Relaxed surfaces of PdTl2F4 (P4/mmm)

Miller indices refer to the conventional cell with roughly a = 6.1 Å, c = 3.8 Å. A slab's termination, or an adsorbate's site, needn't be the most stable one. Unless it was free, the lattice is the bulk crystal's, which may come from another functional.

A (111) slab (16 F, 4 Pd and 8 Tl atoms), relaxed in r2SCAN:
28
Lattice="7.2599 0 0 1.8603 7.0175 0 0 0 25.4032" pbc="T T F"
F 4.136 3.182 7.596
Tl 4.599 0.735 8.416
Tl 1.889 4.257 8.416
F 6.605 2.59 8.759
Pd 5.401 4.155 8.753
F 4.196 5.721 8.759
F 2.5 1.923 9.764
F 6.658 5.123 9.933
F 4.873 1.256 11.041
F 2.463 4.388 11.041
Pd 3.673 2.826 11.071
Tl 7.289 2.77 11.35
Tl 4.545 6.336 11.35
F 4.842 3.726 12.379
F 0.376 0.289 13.024
Tl 5.189 1.245 14.053
Tl 2.533 4.696 14.053
Pd 1.545 1.189 14.332
F 7.605 2.759 14.362
F 4.615 6.644 14.362
F 7.68 5.91 15.47
F 2.719 2.092 15.639
F 5.873 1.425 16.644
F 2.882 5.312 16.644
Pd 8.938 6.877 16.65
Tl 7.879 3.28 16.987
Tl 5.19 6.776 16.987
F 1.082 0.833 17.808

A (101) slab (32 F, 8 Pd and 16 Tl atoms), relaxed in r2SCAN:
56
Lattice="7.2599 0 0 0 12.522 0 0 0 27.0775" pbc="T T F"
Tl 1.207 9.391 7.332
F 3.053 7.821 8.244
F 3.053 10.962 8.244
F 3.094 1.254 8.452
F 3.094 5.007 8.452
Tl 5.368 0.026 8.792
Tl 5.368 6.235 8.792
Pd 1.815 6.419 8.903
Pd 1.815 12.364 8.903
F 0.53 7.865 9.321
F 0.53 10.918 9.321
F 0.544 1.198 9.549
F 0.544 5.063 9.549
Tl 2.389 3.13 10.205
Tl 2.802 9.391 10.62
F 4.893 1.327 11.104
F 4.893 4.934 11.104
F 4.889 7.672 11.19
F 4.889 11.111 11.19
Tl 0.088 6.402 11.944
Tl 0.088 12.38 11.944
Pd 3.723 6.274 11.956
Pd 3.723 12.509 11.956
F 2.551 1.387 12.692
F 2.551 4.874 12.692
F 2.575 7.626 12.827
F 2.575 11.157 12.827
Tl 4.642 3.13 13.252
Tl 4.66 9.391 13.825
F 6.727 1.365 14.251
F 6.727 4.896 14.251
F 6.75 7.648 14.385
F 6.75 11.135 14.385
Pd 5.578 0.013 15.121
Tl 1.954 0.141 15.133
Tl 1.954 6.12 15.133
Pd 5.578 6.248 15.121
F 4.412 1.411 15.887
F 4.412 4.85 15.887
F 4.409 7.588 15.974
F 4.409 11.195 15.974
Tl 6.5 3.13 16.457
Tl 6.913 9.391 16.873
F 1.497 7.459 17.529
F 1.497 11.324 17.529
F 1.512 1.604 17.757
F 1.512 4.657 17.757
Pd 0.227 0.158 18.175
Pd 0.227 6.103 18.175
Tl 3.934 6.287 18.285
Tl 3.934 12.496 18.285
F 6.207 7.515 18.625
F 6.207 11.268 18.625
F 6.249 1.56 18.834
F 6.249 4.701 18.834
Tl 0.835 3.13 19.746

A (001) slab (16 F, 4 Pd and 8 Tl atoms), relaxed in r2SCAN:
28
Lattice="6.261 0 0 0 6.261 0 0 0 29.1001" pbc="T T F"
Tl 3.13 0 7.531
Pd 0 0 9.012
F 1.438 1.35 8.992
F 4.823 1.35 8.992
F 1.438 4.911 8.992
F 4.823 4.911 8.992
Tl 0 3.13 10.536
Tl 3.13 0 11.103
Pd 0 0 12.699
F 1.39 1.399 12.699
F 4.871 1.399 12.699
F 1.39 4.862 12.699
F 4.871 4.862 12.699
Tl 0 3.13 14.355
Tl 3.13 0 14.745
Pd 0 0 16.401
F 1.399 1.39 16.401
F 4.862 1.39 16.401
F 1.399 4.871 16.401
F 4.862 4.871 16.401
Tl 0 3.13 17.997
Tl 3.13 0 18.564
Pd 0 0 20.088
F 1.35 1.438 20.108
F 4.911 1.438 20.108
F 1.35 4.823 20.108
F 4.911 4.823 20.108
Tl 0 3.13 21.569
